Relaxed structures: Im-3m Mo(100) on R-3m B(01-12)

5 cells of Mo(100) on 2 of B(01-12), with [012] along [20-2-1]; the film is strained by +1.2% and −1.7% in the plane and +0.3% along its normal. The learned potential PET-MAD placed the film on the substrate, for up to three pairs of terminations. DFT then relaxed up to 6 Å on each side of the interface, with the rest of the substrate held and the rest of the film rigid, and the same atoms of each slab alone.

The strained slab of Im-3m Mo(100) alone (Mo40), relaxed in r2SCAN+rVV10:
40
Lattice="4.896 5.0373 0 -4.896 5.0373 0 0 0 24" pbc="T T F"
Mo 0.097 2.067 6.663
Mo -2.841 3.074 6.663
Mo 1.076 5.089 6.663
Mo -1.861 6.097 6.663
Mo -0.882 9.119 6.663
Mo 2.053 3.075 8.004
Mo -0.885 4.082 8.004
Mo -3.822 5.09 8.004
Mo 3.032 6.097 8.004
Mo 0.094 7.105 8.004
Mo 0.094 2.067 9.682
Mo -2.844 3.074 9.682
Mo 1.073 5.089 9.682
Mo -1.865 6.097 9.682
Mo -0.885 9.119 9.682
Mo 2.052 3.075 11.178
Mo -0.886 4.083 11.178
Mo -3.823 5.09 11.178
Mo 3.031 6.098 11.178
Mo 0.094 7.105 11.178
Mo 0.093 2.068 12.799
Mo -2.844 3.075 12.799
Mo 1.073 5.09 12.799
Mo -1.865 6.098 12.799
Mo -0.886 9.12 12.799
Mo 2.053 3.077 14.336
Mo -0.884 4.084 14.336
Mo -3.822 5.092 14.336
Mo 3.033 6.099 14.336
Mo 0.095 7.106 14.336
Mo 0.096 2.067 15.998
Mo -2.842 3.075 15.998
Mo 1.075 5.09 15.998
Mo -1.863 6.097 15.998
Mo -0.884 9.12 15.998
Mo 2.062 3.076 17.359
Mo -0.876 4.084 17.359
Mo -3.813 5.091 17.359
Mo 3.041 6.099 17.359
Mo 0.104 7.106 17.359
